Relaxed point defects in CuBe2GaTe4 (I-42m)

Each is one defect in a periodic cell, named by the atoms that it adds and removes. Nearby atoms may have rearranged, and its site needn't be the most stable one. Unless it was free, the lattice is the bulk crystal's, which may come from another functional.

One Te vacancy (Be16Cu8Ga8Te31), relaxed in HSE06+D3(BJ):
63
Lattice="-11.4732 0 0 -11.4732 -11.4732 0 5.7366 5.7366 11.5086" pbc="T T T"
Ga -2.81 -2.799 0.002
Cu -5.845 -5.834 0.066
Cu -11.025 -11.015 0.205
Ga -9.224 -9.212 0.273
Te -7.38 -7.369 1.44
Te -15.818 -10.061 1.541
Te -12.92 -7.093 1.494
Te -10.072 -4.334 1.541
Te -4.331 -4.321 1.505
Te -7.102 -1.437 1.493
Te -1.264 -1.253 1.478
Be -17.282 -8.579 2.802
Be -8.589 -5.797 2.803
Be -11.49 -2.856 2.824
Be -2.867 -0.006 2.824
Be -14.377 -5.712 2.872
Be -5.723 -2.893 2.872
Be -11.754 -8.365 3.074
Be -8.374 -0.271 3.075
Te -15.793 -7.203 4.157
Te -10.026 -7.205 4.193
Te -12.935 -4.263 4.182
Te -7.214 -4.309 4.157
Te -10.051 -1.459 4.193
Te -4.273 -1.452 4.182
Te -1.47 1.433 4.192
Te -7.215 1.457 4.193
Cu -14.375 -8.599 5.733
Ga -5.73 -5.719 5.737
Cu -8.61 -2.891 5.734
Cu -2.875 -2.865 5.748
Ga -11.479 -5.715 5.774
Ga -5.726 0.003 5.773
Ga 0.006 0.017 5.797
Cu 2.857 2.867 5.768
Te -12.943 -7.206 7.287
Te -7.19 -7.18 7.294
Te -10.016 -4.263 7.338
Te -4.284 -4.274 7.299
Te -7.217 -1.46 7.289
Te -1.469 -1.459 7.308
Te -4.273 1.466 7.337
Te 1.461 1.472 7.333
Be -14.306 -5.723 8.632
Be -5.733 -2.823 8.633
Be -8.607 -0.004 8.646
Be -0.015 2.877 8.646
Be -8.566 -5.72 8.657
Be -11.529 -2.883 8.68
Be -2.892 -0.046 8.68
Be -5.73 2.917 8.657
Te -12.994 -4.278 10.006
Te -7.069 -4.322 10.012
Te -4.288 -1.51 10.005
Te -10.088 -1.406 9.968
Te -7.137 1.428 9.952
Te -1.416 1.395 9.968
Te 1.418 4.347 9.951
Te -4.332 4.414 10.011
Cu -11.489 -5.684 11.444
Cu -5.695 -0.006 11.445
Ga -8.626 -2.889 11.483
Ga -2.899 2.857 11.483

Li in place of one Be atom (Be31Cu16Ga16LiTe64, charge -1), relaxed in r2SCAN:
128
Lattice="11.681 11.681 0 -11.681 11.681 0 0 11.681 11.6902" pbc="T T T"
Ga -2.946 2.959 0.005
Ga 2.913 8.748 0.004
Cu -5.836 11.669 0
Cu 0 11.672 0.001
Cu 5.837 11.677 0
Ga -8.746 14.537 0.012
Cu -5.842 17.5 0.001
Cu -0.003 17.508 0.001
Ga -2.921 20.428 0.002
Te -1.544 4.521 1.495
Te -7.254 10.229 1.549
Te -10.17 13.003 1.508
Te -4.453 7.296 1.551
Te 1.424 7.27 1.564
Te -1.439 10.254 1.554
Te 4.398 10.256 1.554
Te -4.42 13.114 1.562
Te 1.42 13.114 1.56
Te 7.259 13.113 1.558
Te -7.282 16.091 1.558
Te -1.443 16.093 1.557
Te 4.397 16.093 1.556
Te -4.423 18.949 1.558
Te 1.417 18.952 1.557
Te -1.449 21.931 1.558
Li -0.003 2.941 2.925
Be -2.957 5.887 2.892
Be -5.841 8.774 2.923
Be -0.003 8.767 2.925
Be 5.839 8.773 2.926
Be -8.731 11.658 2.894
Be -2.923 11.69 2.923
Be 2.92 11.694 2.927
Be -5.848 14.616 2.926
Be -0.001 14.614 2.924
Be 5.847 14.611 2.922
Be -2.927 17.531 2.927
Be 2.916 17.535 2.922
Be 0.001 20.459 2.924
Be -8.728 17.567 2.958
Be -2.958 23.337 2.955
Te -1.483 7.334 4.29
Te -4.337 10.19 4.294
Te 1.498 10.193 4.29
Te -7.325 13.168 4.291
Te -1.485 13.176 4.29
Te 4.352 13.181 4.291
Te -4.339 16.027 4.292
Te 1.499 16.031 4.29
Te 7.343 16.035 4.284
Te -10.067 16.128 4.349
Te -7.301 19.046 4.301
Te -1.485 19.014 4.29
Te 4.352 19.014 4.294
Te -4.366 21.841 4.298
Te 1.5 21.867 4.29
Te -1.589 24.753 4.346
Ga -11.63 17.527 5.835
Ga -5.841 17.509 5.848
Ga 5.838 17.501 5.841
Ga -0.048 23.327 5.837
Ga -5.846 23.352 5.846
Ga 5.84 23.355 5.844
Ga -0.003 11.67 5.85
Cu -2.919 14.589 5.85
Cu 2.915 14.59 5.851
Ga -0.004 17.507 5.85
Cu -8.76 20.438 5.854
Cu -2.924 20.422 5.852
Cu 2.911 20.427 5.85
Cu 8.768 20.429 5.851
Cu -2.941 26.268 5.862
Cu 2.946 26.274 5.868
Te -1.503 10.198 7.414
Te -4.36 13.174 7.405
Te 1.475 13.177 7.407
Te -7.335 16.04 7.422
Te -1.502 16.029 7.412
Te 4.337 16.031 7.409
Te -10.197 19.037 7.421
Te -4.366 19.013 7.404
Te 1.481 19.005 7.41
Te 7.319 19.011 7.399
Te -1.503 21.848 7.423
Te -7.339 21.877 7.407
Te 4.339 21.871 7.403
Te -4.368 24.848 7.413
Te 1.467 24.843 7.377
Te -1.484 27.722 7.38
Be 0 26.293 8.747
Be 0.004 8.774 8.773
Be -2.918 11.705 8.783
Be 2.926 11.697 8.769
Be -5.848 14.617 8.765
Be -0.006 14.611 8.792
Be 5.84 14.604 8.767
Be -8.764 17.542 8.773
Be -2.93 17.533 8.769
Be 2.913 17.519 8.785
Be 8.774 17.527 8.754
Be -0.008 20.449 8.773
Be -5.843 20.456 8.771
Be 5.837 20.45 8.769
Be -2.917 23.368 8.769
Be 2.907 23.378 8.755
Te -4.434 16.099 10.114
Te 4.419 18.949 10.137
Te -7.261 18.954 10.133
Te -1.425 18.959 10.12
Te -10.241 21.929 10.122
Te -4.403 21.937 10.134
Te 1.435 21.936 10.133
Te 7.273 21.935 10.136
Te -7.238 24.787 10.117
Te -1.414 24.794 10.128
Te 4.413 24.789 10.126
Te -4.399 27.777 10.128
Te 1.43 27.776 10.132
Te -1.421 30.63 10.132
Te -1.433 13.123 10.159
Te 1.443 16.078 10.161
Cu -0.003 17.532 11.676
Ga -2.923 20.431 11.688
Ga -2.921 26.269 11.686
Ga 2.918 26.272 11.686
Cu 5.831 29.193 11.689
Ga 2.918 32.11 11.688
Cu 0 35.006 11.677

Li in place of one Be atom (Be31Cu16Ga16LiTe64, atomic moments summing to 0.8 μB), relaxed in r2SCAN:
128
Lattice="11.681 11.681 0 -11.681 11.681 0 0 11.681 11.6902" pbc="T T T"
Ga -2.945 2.956 0.012
Ga -2.924 8.75 0.001
Ga 2.917 8.749 0.004
Cu -5.835 11.672 0.002
Cu 0 11.674 0.003
Cu 5.837 11.679 0.002
Ga -8.745 14.542 0.011
Cu -5.839 17.504 0.003
Cu -0.004 17.511 0.003
Cu 5.83 17.515 0
Ga -2.92 20.433 0.003
Te -1.539 4.53 1.494
Te -7.252 10.231 1.549
Te -10.169 13.007 1.507
Te -4.453 7.298 1.552
Te 1.427 7.274 1.565
Te -1.437 10.256 1.555
Te 4.401 10.259 1.555
Te -4.419 13.116 1.562
Te 1.42 13.117 1.56
Te 7.256 13.116 1.561
Te -7.276 16.094 1.558
Te -1.44 16.094 1.557
Te 4.399 16.096 1.559
Te -4.419 18.954 1.557
Te 1.418 18.953 1.557
Te -1.444 21.935 1.562
Li -0.004 2.937 2.93
Be -2.957 5.886 2.897
Be -5.843 8.771 2.928
Be -0.001 8.767 2.927
Be 5.84 8.773 2.924
Be -8.732 11.651 2.894
Be -2.92 11.689 2.925
Be 2.921 11.693 2.928
Be -5.847 14.613 2.926
Be -0.001 14.613 2.926
Be 5.844 14.61 2.927
Be -2.925 17.529 2.926
Be 2.916 17.533 2.924
Be 0 20.452 2.925
Be -8.721 17.566 2.954
Be -2.959 23.334 2.954
Te -1.484 7.338 4.292
Te -4.337 10.193 4.296
Te 1.5 10.196 4.293
Te -7.33 13.172 4.289
Te -1.487 13.18 4.294
Te 4.351 13.182 4.295
Te -4.338 16.029 4.294
Te 1.5 16.032 4.292
Te 7.342 16.04 4.289
Te -1.489 19.015 4.292
Te 4.348 19.018 4.296
Te -7.302 19.054 4.302
Te -4.363 21.843 4.301
Te 1.497 21.868 4.292
Te -1.594 24.758 4.347
Te -10.065 16.137 4.355
Ga -11.636 17.532 5.845
Ga -5.84 17.514 5.843
Ga -0.004 17.509 5.85
Ga 5.838 17.507 5.845
Ga -0.047 23.328 5.837
Ga -5.841 23.354 5.847
Ga 5.838 23.355 5.846
Ga -0.001 11.673 5.852
Cu -2.919 14.592 5.853
Cu 2.917 14.593 5.853
Cu -8.759 20.442 5.856
Cu -2.923 20.425 5.854
Cu 2.911 20.43 5.852
Cu 8.769 20.433 5.852
Cu -2.941 26.272 5.864
Cu 2.944 26.274 5.87
Te -1.503 10.203 7.414
Te -4.359 13.177 7.405
Te 1.479 13.179 7.409
Te -7.335 16.047 7.418
Te -1.5 16.032 7.411
Te 4.339 16.034 7.409
Te -10.194 19.044 7.425
Te -4.361 19.014 7.406
Te 1.483 19.007 7.409
Te 7.323 19.016 7.4
Te -1.502 21.85 7.424
Te -7.337 21.88 7.407
Te 4.339 21.874 7.404
Te 1.47 24.846 7.381
Te -4.364 24.85 7.416
Te -1.486 27.725 7.384
Be 0.001 8.776 8.776
Be -2.918 11.703 8.785
Be 2.926 11.695 8.77
Be -5.85 14.609 8.766
Be -0.003 14.611 8.79
Be 5.843 14.604 8.768
Be -8.768 17.541 8.776
Be -2.93 17.527 8.772
Be 2.916 17.519 8.785
Be 8.773 17.528 8.759
Be -0.004 20.446 8.774
Be 5.839 20.449 8.771
Be -5.842 20.453 8.771
Be -2.917 23.365 8.772
Be 2.908 23.373 8.76
Be 0 26.29 8.751
Te -4.438 16.101 10.118
Te -7.262 18.956 10.136
Te -1.426 18.961 10.123
Te 4.422 18.952 10.139
Te -10.244 21.936 10.126
Te -4.406 21.937 10.136
Te 1.432 21.938 10.136
Te 7.271 21.941 10.139
Te -7.237 24.789 10.12
Te -1.414 24.795 10.132
Te 4.411 24.792 10.13
Te -4.4 27.781 10.13
Te 1.426 27.779 10.133
Te -1.421 30.635 10.136
Te -1.433 13.13 10.161
Te 1.442 16.083 10.159
Cu 0 17.536 11.676
Ga -2.921 26.271 11.686
Ga 2.916 26.276 11.687
Ga 2.916 32.113 11.689
Cu -0.003 35.011 11.679

One interstitial H atom (Be12Cu6Ga6HTe24, charge +1), loosely relaxed in r2SCAN:
49
Lattice="2.9202 -8.7607 -5.8451 2.9202 8.7607 -5.8451 8.7607 -2.9202 5.8451" pbc="T T T"
H 5.957 0.158 -10.172
Be 5.863 -2.934 -8.749
Be 8.821 -0.022 -8.699
Be 5.82 2.978 -8.692
Te 4.33 -4.33 -7.396
Te 7.328 -1.487 -7.388
Te 4.35 1.497 -7.385
Ga 5.898 -5.789 -5.938
Cu 2.914 -2.911 -5.824
Cu 8.74 -2.935 -5.828
Cu 14.591 -2.94 -5.832
Ga 5.832 0.002 -5.827
Ga 11.677 0.006 -5.79
Cu 2.92 2.922 -5.825
Ga 5.858 5.857 -5.792
Te 7.317 -4.367 -4.261
Te 13.119 -4.394 -4.252
Te 4.343 -1.489 -4.269
Te 10.175 -1.506 -4.274
Te 7.34 1.488 -4.287
Te 4.355 4.348 -4.275
Te 4.426 -7.255 -4.196
Be 8.771 -5.844 -2.899
Be 5.833 -2.908 -2.906
Be 11.655 -2.901 -2.89
Be 2.921 0.006 -2.916
Be 8.755 -0.006 -2.917
Be 5.856 2.916 -2.937
Be 11.682 2.931 -2.904
Be 8.778 5.841 -2.895
Te 4.438 1.417 -1.562
Te 10.266 1.415 -1.558
Te 7.252 4.424 -1.556
Te 10.259 -10.227 -1.519
Te 7.295 -7.262 -1.51
Te 4.423 -4.384 -1.509
Te 10.246 -4.406 -1.533
Te 1.449 -1.427 -1.523
Te 7.269 -1.426 -1.542
Ga 8.724 2.883 -0.064
Cu 5.857 -5.828 0.028
Ga 8.757 -2.91 0.02
Cu 5.857 0.003 0.02
Te 10.26 -7.257 1.586
Te 7.279 -4.4 1.586
Te 4.44 -1.415 1.591
Te 10.257 -1.427 1.575
Te 7.276 1.437 1.575
Be 8.775 -0.002 2.921

One interstitial H atom (Be12Cu6Ga6HTe24, charge -1), loosely relaxed in r2SCAN:
49
Lattice="2.9202 -8.7607 -5.8451 2.9202 8.7607 -5.8451 8.7607 -2.9202 5.8451" pbc="T T T"
Cu 5.911 -0.05 -11.559
Be 5.837 -2.907 -8.674
Be 8.757 0.048 -8.72
Be 5.832 2.941 -8.728
Te 4.354 -4.336 -7.416
Te 7.356 -1.46 -7.36
Te 4.34 1.508 -7.368
Ga 5.807 -5.749 -5.855
Cu 2.958 -2.935 -5.841
Cu 8.779 -2.948 -5.829
Ga 5.838 0.005 -5.818
Ga 11.646 0.05 -5.773
Cu 2.911 2.946 -5.81
Cu 8.737 2.932 -5.798
Ga 5.823 5.843 -5.793
Te 13.159 -4.378 -4.251
Te 4.334 -1.479 -4.261
Te 4.367 -7.281 -4.236
Te 7.322 -4.328 -4.249
Te 10.172 -1.482 -4.249
Te 7.306 1.499 -4.247
Te 4.336 4.367 -4.239
Be 8.743 -5.831 -2.918
Be 5.834 -2.903 -2.905
Be 11.702 -2.913 -2.923
Be 2.882 0.004 -2.915
Be 8.739 0.002 -2.887
Be 5.823 2.936 -2.85
Be 11.674 2.932 -2.877
Te 10.295 -4.448 -1.599
Te 4.319 1.47 -1.591
Te 7.253 4.406 -1.563
Te 7.269 -7.238 -1.511
Te 4.405 -4.387 -1.514
Te 1.423 -1.421 -1.516
Te 7.245 -1.425 -1.526
Te 10.232 1.44 -1.523
Te 10.265 -10.265 -1.322
Ga 8.807 -2.988 -0.066
Cu 5.742 0.079 -0.093
Ga 8.683 2.946 -0.003
Te 10.232 -1.474 1.522
Te 4.358 -1.336 1.539
Te 7.168 1.454 1.528
Te 10.253 -7.235 1.601
Te 7.306 -4.406 1.556
H 7.291 -1.466 1.634
Be 6.44 -2.291 2.429
Be 8.129 -0.608 2.43

One interstitial H atom (Be12Cu6Ga6HTe24, atomic moments summing to 0.6 μB), relaxed in r2SCAN:
49
Lattice="2.9202 -8.7607 -5.8451 2.9202 8.7607 -5.8451 8.7607 -2.9202 5.8451" pbc="T T T"
Cu 5.864 0.018 -11.523
H 5.89 -0.047 -9.897
Be 5.821 -2.929 -8.787
Te 4.354 -4.329 -7.398
Te 7.322 -1.479 -7.429
Te 4.356 1.498 -7.42
Ga 5.951 -5.722 -5.864
Cu 8.793 -2.87 -5.877
Ga 5.843 0.008 -5.855
Cu 2.941 -2.904 -5.826
Ga 5.838 5.846 -5.815
Te 4.477 -7.195 -4.286
Te 13.059 -4.442 -4.319
Te 7.416 -4.274 -4.26
Te 4.361 -1.474 -4.267
Te 10.203 -1.475 -4.29
Te 7.338 1.493 -4.298
Te 4.328 4.339 -4.301
Be 5.836 2.918 -2.952
Be 5.869 -8.737 -2.906
Be 2.945 -5.804 -2.903
Be 8.776 -5.832 -2.9
Be 5.867 -2.899 -2.914
Be 11.673 -2.92 -2.928
Be 2.921 0.011 -2.894
Be 8.766 0.001 -2.932
Be 11.684 2.937 -2.887
Be 8.769 5.838 -2.882
Te 4.429 1.444 -1.557
Te 10.24 1.417 -1.562
Te 7.245 4.4 -1.573
Te 10.28 -10.263 -1.485
Te 7.287 -7.251 -1.527
Te 4.431 -4.385 -1.533
Te 10.265 -4.398 -1.533
Te 1.421 -1.398 -1.493
Te 7.279 -1.414 -1.536
Ga 8.787 -8.73 0.037
Cu 5.856 -5.822 0.02
Ga 8.76 -2.915 0.02
Cu 5.801 -0.032 0.002
Cu 11.667 -0.018 -0.012
Ga 8.645 2.816 -0.022
Te 10.273 -7.235 1.589
Te 7.275 -4.401 1.591
Te 4.412 -1.44 1.594
Te 10.256 -1.431 1.577
Te 7.207 1.354 1.609
Be 8.768 -0.015 2.95

Sb in place of one Te atom (Be32Cu16Ga16SbTe63, charge -1), relaxed in r2SCAN:
128
Lattice="11.681 11.681 0 -11.681 11.681 0 0 11.681 11.6902" pbc="T T T"
Ga 2.918 8.74 0.001
Ga -8.762 8.764 -0.001
Cu -11.662 11.69 0.014
Cu -0.001 11.666 0.001
Cu 5.841 11.667 0.002
Ga -2.926 14.585 0.002
Cu -5.845 17.502 0
Cu 0 17.51 0.003
Cu 5.84 17.508 0.002
Ga -2.927 20.424 0.018
Ga -8.857 14.496 0.091
Te -7.281 16.085 1.542
Te -1.437 21.935 1.544
Te -1.442 4.419 1.561
Te -4.421 7.27 1.559
Te 1.422 7.262 1.56
Te -7.276 10.249 1.566
Te -1.44 10.25 1.556
Te 4.401 10.248 1.556
Sb -10.313 13.056 1.616
Te -4.427 13.111 1.561
Te 1.42 13.11 1.559
Te 7.265 13.112 1.553
Te -1.441 16.092 1.558
Te 4.4 16.092 1.557
Te -4.431 18.942 1.565
Te 1.421 18.955 1.557
Be -2.921 5.85 2.915
Be -5.84 8.774 2.916
Be 0.002 8.766 2.921
Be 5.84 8.767 2.93
Be -8.788 11.707 2.908
Be -2.927 11.69 2.921
Be 2.92 11.689 2.924
Be 8.767 11.691 2.924
Be -11.665 14.587 2.9
Be -5.856 14.626 2.921
Be -0.001 14.614 2.924
Be 5.847 14.61 2.921
Be -8.747 17.511 2.918
Be -2.928 17.531 2.928
Be 2.916 17.536 2.923
Be 0.002 20.462 2.924
Te -1.481 7.331 4.29
Te -4.338 10.189 4.293
Te 1.499 10.189 4.29
Te -7.323 13.171 4.291
Te -1.485 13.173 4.288
Te 4.359 13.173 4.287
Te -10.18 16.022 4.283
Te -4.339 16.028 4.294
Te 1.499 16.031 4.289
Te 7.342 16.029 4.289
Te -7.33 19.015 4.294
Te -1.486 19.018 4.286
Te 4.357 19.015 4.289
Te -4.338 21.87 4.287
Te 1.505 21.852 4.302
Te -1.501 24.859 4.299
Ga -5.841 11.679 5.841
Ga -0.001 11.67 5.849
Cu -2.92 14.589 5.849
Cu 2.92 14.587 5.845
Ga -11.662 17.504 5.838
Ga -5.842 17.511 5.846
Ga -0.005 17.514 5.845
Ga 5.837 17.504 5.845
Cu -2.922 20.428 5.848
Cu 8.763 20.426 5.847
Ga -5.84 23.345 5.847
Ga -0.006 23.344 5.832
Cu 2.921 26.269 5.845
Cu -8.762 20.43 5.851
Cu 2.918 20.419 5.857
Cu -2.927 26.268 5.857
Te -1.503 10.191 7.405
Te -4.361 13.175 7.405
Te 1.481 13.176 7.402
Te -7.343 16.033 7.406
Te -1.502 16.033 7.403
Te 4.337 16.03 7.405
Te -10.202 19.016 7.407
Te -4.362 19.015 7.404
Te 1.479 19.009 7.406
Te 7.32 19.011 7.401
Te -7.344 21.873 7.407
Te -1.502 21.872 7.405
Te 4.344 21.874 7.402
Te 1.479 24.848 7.398
Te -4.363 24.853 7.405
Te -1.495 27.715 7.402
Be 0.003 8.773 8.774
Be -2.92 11.701 8.771
Be -5.842 14.616 8.769
Be 0.004 14.624 8.78
Be 5.827 14.599 8.776
Be -8.758 17.539 8.77
Be -2.92 17.534 8.769
Be 2.907 17.521 8.777
Be 8.766 17.531 8.769
Be -5.845 20.454 8.771
Be -0.006 20.451 8.767
Be 5.837 20.454 8.769
Be -8.749 23.385 8.783
Be -2.923 23.371 8.769
Be 2.92 23.371 8.765
Be -0.002 26.289 8.763
Te -1.416 13.103 10.126
Te -4.404 16.095 10.135
Te 1.455 16.081 10.137
Te -1.417 18.948 10.136
Te 4.421 18.948 10.131
Te -7.261 18.952 10.138
Te -10.253 21.94 10.13
Te -4.409 21.939 10.138
Te 1.436 21.933 10.134
Te 7.278 21.931 10.136
Te -7.271 24.814 10.14
Te -1.42 24.79 10.135
Te 4.421 24.79 10.134
Te -4.404 27.774 10.131
Te 1.434 27.777 10.132
Te -1.423 30.632 10.139
Ga -2.905 14.59 11.687
Cu 0.006 17.495 11.684
Ga -2.923 20.428 11.686
Cu -5.857 23.356 11.687
Ga 2.918 26.271 11.688

Sb in place of one Te atom (Be32Cu16Ga16SbTe63, atomic moments summing to 0.7 μB), relaxed in r2SCAN:
128
Lattice="11.681 11.681 0 -11.681 11.681 0 0 11.681 11.6902" pbc="T T T"
Ga -2.92 8.749 -0.001
Ga 2.921 8.742 0.006
Cu 0.003 11.668 0.006
Cu 5.84 11.673 0.012
Ga -8.851 14.5 0.017
Ga -2.92 14.587 0.005
Ga 2.921 14.595 0.004
Ga 8.758 14.604 0.019
Cu -5.847 17.5 0.02
Cu 0.007 17.514 0.011
Cu 5.841 17.511 0.004
Ga -2.91 20.44 0.009
Ga 2.933 20.427 0.009
Te -7.3 16.065 1.541
Te -1.45 4.433 1.57
Te -4.42 7.271 1.561
Te 1.421 7.263 1.562
Te -7.258 10.239 1.561
Te -1.434 10.251 1.559
Te 4.403 10.253 1.561
Sb -10.294 13.082 1.617
Te -4.421 13.108 1.559
Te 1.423 13.114 1.561
Te 7.259 13.115 1.568
Te -1.435 16.095 1.559
Te 4.404 16.097 1.562
Te -4.418 18.956 1.564
Te 1.425 18.955 1.566
Te -1.423 21.948 1.592
Be -2.926 5.863 2.931
Be -5.827 8.768 2.928
Be 0.006 8.769 2.927
Be 5.836 8.771 2.931
Be -2.919 11.693 2.924
Be 2.92 11.693 2.927
Be 8.752 11.702 2.947
Be -5.861 14.605 2.914
Be 0.006 14.617 2.926
Be 5.844 14.619 2.931
Be 11.647 14.586 2.903
Be -8.76 17.506 2.918
Be -2.927 17.521 2.927
Be 2.923 17.536 2.93
Be 0.01 20.444 2.948
Be 2.892 23.323 2.899
Te -1.48 7.34 4.302
Te -4.333 10.195 4.299
Te 1.504 10.193 4.293
Te -7.348 13.16 4.279
Te -1.48 13.179 4.289
Te 4.357 13.18 4.291
Te -10.189 16.006 4.28
Te -4.352 16.019 4.286
Te 1.505 16.035 4.292
Te 7.343 16.037 4.298
Te -7.329 19.006 4.287
Te -1.492 19.009 4.292
Te 4.364 19.017 4.296
Te 1.505 21.843 4.317
Te -4.344 21.869 4.298
Te -1.509 24.859 4.316
Ga 0.006 11.679 5.846
Cu -2.923 14.59 5.844
Cu 2.926 14.597 5.85
Ga -5.843 17.504 5.843
Ga 0.001 17.513 5.847
Cu -8.756 20.427 5.846
Ga -0.003 23.348 5.845
Ga -5.84 23.358 5.848
Ga 5.837 23.357 5.842
Cu 2.92 26.265 5.846
Ga 0.012 29.182 5.841
Ga 5.847 17.516 5.853
Cu -2.921 20.428 5.852
Cu 2.934 20.42 5.869
Cu 8.77 20.437 5.86
Cu -2.93 26.279 5.869
Te -1.488 10.201 7.415
Te -4.352 13.178 7.407
Te 1.487 13.179 7.402
Te -7.343 16.027 7.404
Te -1.503 16.031 7.397
Te 4.348 16.037 7.405
Te -10.196 19.019 7.406
Te -4.36 19.009 7.4
Te 1.485 19.013 7.408
Te 7.333 19.021 7.415
Te -7.337 21.872 7.399
Te -1.502 21.87 7.407
Te 4.351 21.879 7.415
Te -4.359 24.854 7.411
Te 1.481 24.851 7.406
Te -1.495 27.72 7.413
Be 0.006 8.776 8.775
Be -2.907 11.694 8.777
Be 2.946 11.708 8.765
Be -5.842 14.611 8.773
Be 0.015 14.639 8.764
Be 5.84 14.611 8.773
Be -8.759 17.535 8.769
Be -2.917 17.533 8.768
Be 2.927 17.535 8.771
Be -5.841 20.453 8.767
Be -0.002 20.451 8.771
Be 5.847 20.457 8.778
Be -2.917 23.372 8.773
Be 2.921 23.375 8.776
Be 0 26.292 8.774
Be -2.913 29.216 8.779
Te -1.404 13.145 10.148
Te -4.404 16.096 10.136
Te 1.453 16.105 10.124
Te -7.258 18.95 10.133
Te -1.42 18.949 10.135
Te 4.433 18.954 10.141
Te -10.219 21.948 10.141
Te -4.406 21.935 10.134
Te 1.438 21.932 10.139
Te 7.287 21.947 10.147
Te -7.251 24.804 10.127
Te -1.417 24.791 10.14
Te 4.423 24.793 10.142
Te -4.401 27.78 10.143
Te 1.437 27.781 10.139
Te -1.41 30.642 10.144
Cu 0.003 17.5 11.688
Cu -5.844 23.353 11.686
Cu -0.016 35.014 11.686

One Ga vacancy (Be16Cu8Ga7Te32), relaxed in r2SCAN+rVV10:
63
Lattice="-11.6359 0 0 0 -11.6359 0 17.4538 17.4538 11.6296" pbc="T T T"
Ga -2.919 -8.717 0.002
Cu -5.818 -5.818 0.003
Ga -8.717 -2.919 0.002
Te -1.418 -1.418 1.544
Te 1.418 1.418 1.544
Te -7.239 -7.239 1.553
Te -1.415 -7.241 1.55
Te -4.396 -4.396 1.553
Te 1.415 -4.395 1.55
Te -7.241 -1.415 1.55
Te -4.395 1.415 1.55
Be -2.892 -5.812 2.917
Be 2.892 -5.824 2.917
Be -5.812 -2.892 2.917
Be 0.051 -2.852 2.936
Be 2.852 -0.051 2.936
Be -2.852 0.051 2.936
Be -5.824 2.892 2.917
Be -0.051 2.852 2.936
Te -1.478 -4.307 4.273
Te 4.303 -4.303 4.272
Te -4.307 -1.478 4.273
Te 1.353 -1.353 4.313
Te -1.353 1.353 4.313
Te 4.307 1.478 4.273
Te -4.303 4.303 4.272
Te 1.478 4.307 4.273
Cu 2.831 -2.831 5.755
Ga 5.818 0 5.813
Cu -2.831 2.831 5.755
Ga 0 5.818 5.813
Ga 5.818 5.818 5.814
Cu 2.831 2.831 5.871
Cu 8.805 8.805 5.871
Te 1.354 1.354 7.312
Te 10.282 10.282 7.312
Te 7.33 1.478 7.353
Te 4.303 4.303 7.354
Te 10.158 4.306 7.353
Te 1.478 7.33 7.353
Te 7.332 7.332 7.354
Te 4.306 10.158 7.353
Be 5.824 2.892 8.708
Be 11.688 2.852 8.689
Be 2.892 5.824 8.708
Be 8.743 5.811 8.708
Be 5.811 8.743 8.708
Be 11.584 8.784 8.689
Be 8.784 11.584 8.689
Be 2.852 11.688 8.689
Te 7.24 4.396 10.072
Te 13.051 4.395 10.075
Te 4.396 7.24 10.072
Te 10.221 7.241 10.075
Te 7.241 10.221 10.075
Te 13.053 10.218 10.081
Te 4.395 13.051 10.075
Te 10.218 13.053 10.081
Cu 5.818 5.818 11.623
Cu 11.636 5.818 11.627
Ga 8.717 8.717 11.623
Cu 5.818 11.636 11.627
Ga 14.555 14.555 11.623
